Relaxed structures from a DFT study of SiH3SiH2SiH2 adsorbed on Si-terminated TaSi2(10-12)

They can include metastable forms and reference structures, such as a clean host or a free molecule. Learned potentials proposed many of the starting structures, and made any amorphous part.

A slab (H7Si63Ta27), relaxed in rev-vdW-DF2 with the first 45 atoms held:
97
Lattice="14.3049 0 0 -4.6427 10.6756 0 0 0 25" pbc="T T F"
Si 10.787 1.638 6
Si 6.519 2.264 6.038
Si -0.298 5.197 6
Si 9.74 5.822 6.038
Si 2.923 8.755 6
Si -1.344 9.381 6.038
Si 13.721 0.529 6.488
Si 2.636 4.087 6.488
Si 5.857 7.646 6.488
Ta 8.317 0.564 6.88
Si 4.068 1.101 6.86
Ta 11.538 4.123 6.88
Si 7.289 4.66 6.86
Ta 0.454 7.681 6.88
Si 10.509 8.218 6.86
Ta 0.257 3.004 7.31
Ta 3.478 6.563 7.31
Ta 6.698 10.121 7.31
Ta 1.67 0.107 7.74
Ta 4.891 3.665 7.74
Ta 8.112 7.224 7.74
Si 9.069 3.049 7.759
Si -2.015 6.607 7.759
Si 1.205 10.166 7.759
Si 12.182 1.921 8.132
Si 1.098 5.48 8.132
Si 4.319 9.038 8.132
Si 6.761 2.045 8.581
Si 2.493 2.671 8.62
Si 9.981 5.604 8.581
Si 5.714 6.229 8.62
Si -1.103 9.162 8.581
Si 8.935 9.788 8.62
Si 9.695 0.936 9.069
Si -1.389 4.494 9.069
Si 1.831 8.053 9.069
Si 0.042 1.508 9.442
Si 3.263 5.067 9.442
Si 6.483 8.625 9.442
Ta 4.291 0.971 9.461
Ta 7.512 4.53 9.461
Ta 10.733 8.088 9.461
Ta 10.536 3.411 9.891
Ta -0.548 6.97 9.891
Ta 2.672 10.528 9.891
Ta 11.952 0.515 10.293
Si 5.036 3.447 10.314
Ta 0.869 4.069 10.305
Si 8.266 6.996 10.325
Ta 4.079 7.633 10.3
Si -2.788 10.577 10.341
Si 8.174 2.33 10.683
Si 11.394 5.889 10.701
Si 0.305 9.437 10.736
Si 12.766 3.092 11.172
Si 5.917 6.003 11.228
Si 1.691 6.65 11.185
Si 9.122 9.545 11.241
Si 4.917 10.201 11.161
Si 2.701 2.424 11.253
Si 5.658 1.363 11.687
Si 8.86 4.92 11.724
Si -2.235 8.463 11.745
Ta 0.258 1.438 12.005
Ta 3.499 4.962 12.021
Ta 6.707 8.516 12.018
Si 10.403 1.92 12.192
Si -0.654 5.46 12.178
Si 2.56 9.02 12.199
Ta 6.544 3.783 12.394
Ta 9.742 7.325 12.454
Ta 3.338 0.204 12.559
Ta 7.946 0.93 12.824
Ta 11.128 4.448 12.832
Si 12.187 0.257 12.926
Si 4.352 7.378 12.943
Ta 0.049 8.038 12.942
Si 1.12 3.78 12.965
Si 4.162 2.714 13.209
Si 7.293 6.22 13.243
Si -3.788 9.918 13.197
Si 12.725 2.612 13.579
Si 8.876 3.311 13.617
Si 1.64 6.101 13.58
Si -2.2 6.753 13.564
Si 4.898 9.754 13.566
Si 1.14 10.503 13.576
H 2.98 0.383 14.424
H 9.339 7.192 14.421
H 0.172 8.274 14.834
Si 9.77 8.637 14.976
Si -0.92 9.573 14.95
H 8.485 9.08 15.609
H 0.013 10.302 15.892
Si -2.62 8.634 16.309
H -2.18 7.294 16.816
H -2.911 9.526 17.483

A slab (H7Si63Ta27), relaxed in rev-vdW-DF2 with the first 45 atoms held:
97
Lattice="14.3049 0 0 -4.6427 10.6756 0 0 0 25" pbc="T T F"
Si 10.787 1.638 6
Si 6.519 2.264 6.038
Si -0.298 5.197 6
Si 9.74 5.822 6.038
Si 2.923 8.755 6
Si -1.344 9.381 6.038
Si 13.721 0.529 6.488
Si 2.636 4.087 6.488
Si 5.857 7.646 6.488
Ta 8.317 0.564 6.88
Si 4.068 1.101 6.86
Ta 11.538 4.123 6.88
Si 7.289 4.66 6.86
Ta 0.454 7.681 6.88
Si 10.509 8.218 6.86
Ta 0.257 3.004 7.31
Ta 3.478 6.563 7.31
Ta 6.698 10.121 7.31
Ta 1.67 0.107 7.74
Ta 4.891 3.665 7.74
Ta 8.112 7.224 7.74
Si 9.069 3.049 7.759
Si -2.015 6.607 7.759
Si 1.205 10.166 7.759
Si 12.182 1.921 8.132
Si 1.098 5.48 8.132
Si 4.319 9.038 8.132
Si 6.761 2.045 8.581
Si 2.493 2.671 8.62
Si 9.981 5.604 8.581
Si 5.714 6.229 8.62
Si -1.103 9.162 8.581
Si 8.935 9.788 8.62
Si 9.695 0.936 9.069
Si -1.389 4.494 9.069
Si 1.831 8.053 9.069
Si 0.042 1.508 9.442
Si 3.263 5.067 9.442
Si 6.483 8.625 9.442
Ta 4.291 0.971 9.461
Ta 7.512 4.53 9.461
Ta 10.733 8.088 9.461
Ta 10.536 3.411 9.891
Ta -0.548 6.97 9.891
Ta 2.672 10.528 9.891
Ta 11.944 0.518 10.293
Si 5.059 3.454 10.318
Ta 0.866 4.069 10.291
Si 8.247 6.994 10.318
Ta 4.075 7.637 10.295
Si -2.801 10.553 10.342
Si 8.179 2.329 10.69
Si 11.399 5.879 10.698
Si 0.31 9.433 10.739
Si 2.698 2.438 11.234
Si 12.765 3.079 11.162
Si 5.914 6.011 11.229
Si 1.685 6.657 11.179
Si 9.111 9.543 11.194
Si 4.916 10.197 11.163
Si 5.656 1.352 11.71
Si 8.891 4.907 11.669
Si -2.204 8.443 11.769
Ta 0.259 1.426 12.004
Ta 3.498 4.974 12.012
Ta 6.722 8.509 12.022
Si 10.402 1.899 12.2
Si -0.669 5.454 12.165
Si 2.561 9.023 12.21
Ta 6.582 3.8 12.415
Ta 3.318 0.245 12.526
Ta 9.751 7.331 12.464
Ta 7.927 0.92 12.83
Ta 11.15 4.455 12.82
Si 12.212 0.24 12.938
Si 1.088 3.777 12.928
Si 4.357 7.371 12.937
Ta 0.094 8.008 12.937
Si 4.214 2.772 13.152
Si -3.812 9.919 13.202
Si 7.367 6.239 13.277
Si 1.688 6.097 13.543
Si 12.737 2.613 13.573
Si 8.906 3.304 13.619
Si 4.888 9.743 13.565
Si 1.086 10.452 13.59
Si -2.226 6.761 13.722
H 8.994 6.413 13.944
H 3.473 1.583 14.021
H 0.618 8.024 14.821
Si 10.586 8.265 14.865
Si -1.99 9.964 14.992
Si -0.333 8.629 15.921
H 2.148 0.307 15.981
H 9.748 8.098 16.09
H -0.771 7.429 16.7
H 0.74 9.359 16.679

A slab (H7Si63Ta27), relaxed in rev-vdW-DF2 with the first 45 atoms held:
97
Lattice="14.3049 0 0 -4.6427 10.6756 0 0 0 25" pbc="T T F"
Si 10.787 1.638 6
Si 6.519 2.264 6.038
Si -0.298 5.197 6
Si 9.74 5.822 6.038
Si 2.923 8.755 6
Si -1.344 9.381 6.038
Si 13.721 0.529 6.488
Si 2.636 4.087 6.488
Si 5.857 7.646 6.488
Ta 8.317 0.564 6.88
Si 4.068 1.101 6.86
Ta 11.538 4.123 6.88
Si 7.289 4.66 6.86
Ta 0.454 7.681 6.88
Si 10.509 8.218 6.86
Ta 0.257 3.004 7.31
Ta 3.478 6.563 7.31
Ta 6.698 10.121 7.31
Ta 1.67 0.107 7.74
Ta 4.891 3.665 7.74
Ta 8.112 7.224 7.74
Si 9.069 3.049 7.759
Si -2.015 6.607 7.759
Si 1.205 10.166 7.759
Si 12.182 1.921 8.132
Si 1.098 5.48 8.132
Si 4.319 9.038 8.132
Si 6.761 2.045 8.581
Si 2.493 2.671 8.62
Si 9.981 5.604 8.581
Si 5.714 6.229 8.62
Si -1.103 9.162 8.581
Si 8.935 9.788 8.62
Si 9.695 0.936 9.069
Si -1.389 4.494 9.069
Si 1.831 8.053 9.069
Si 0.042 1.508 9.442
Si 3.263 5.067 9.442
Si 6.483 8.625 9.442
Ta 4.291 0.971 9.461
Ta 7.512 4.53 9.461
Ta 10.733 8.088 9.461
Ta 10.536 3.411 9.891
Ta -0.548 6.97 9.891
Ta 2.672 10.528 9.891
Ta 11.947 0.505 10.299
Si 5.056 3.45 10.33
Ta 0.862 4.081 10.302
Si 8.267 7.028 10.321
Ta 4.086 7.64 10.303
Si -2.827 10.56 10.306
Si 8.169 2.315 10.725
Si 11.405 5.886 10.721
Si 0.312 9.452 10.69
Si 2.692 2.45 11.208
Si 12.79 3.082 11.168
Si 5.911 6.002 11.225
Si 1.695 6.642 11.163
Si 4.906 10.197 11.19
Si 9.153 9.562 11.254
Si 8.889 4.949 11.62
Si 5.642 1.361 11.704
Si -2.218 8.484 11.696
Ta 0.286 1.398 12.031
Ta 3.492 4.968 12.022
Ta 6.717 8.521 12.025
Si 10.506 1.83 12.189
Si -0.661 5.479 12.206
Si 2.554 9.022 12.2
Ta 3.307 0.234 12.38
Ta 6.535 3.798 12.484
Ta 9.758 7.323 12.487
Ta 0.059 8.03 12.825
Ta 7.892 0.905 12.937
Si 1.141 3.822 12.942
Ta 11.164 4.506 12.91
Si 12.275 0.216 12.962
Si 4.336 7.34 12.961
Si 4.043 2.679 13.221
Si 7.392 6.293 13.221
Si -3.715 9.79 13.256
Si 8.964 3.261 13.373
Si 12.812 2.644 13.571
Si 1.663 6.197 13.57
Si -2.148 6.945 13.604
Si 4.846 9.669 13.594
Si 0.954 10.381 13.561
H 6.19 4.146 14.301
H 11.062 4.885 14.807
Si 9.617 5.745 14.777
H 7.877 1.274 14.855
Si 6.954 2.664 14.868
H 5.83 2.2 15.754
H 10.086 6.718 15.832
Si 8.32 4.215 16.084
H 7.292 4.981 16.872
H 9.284 3.574 17.041
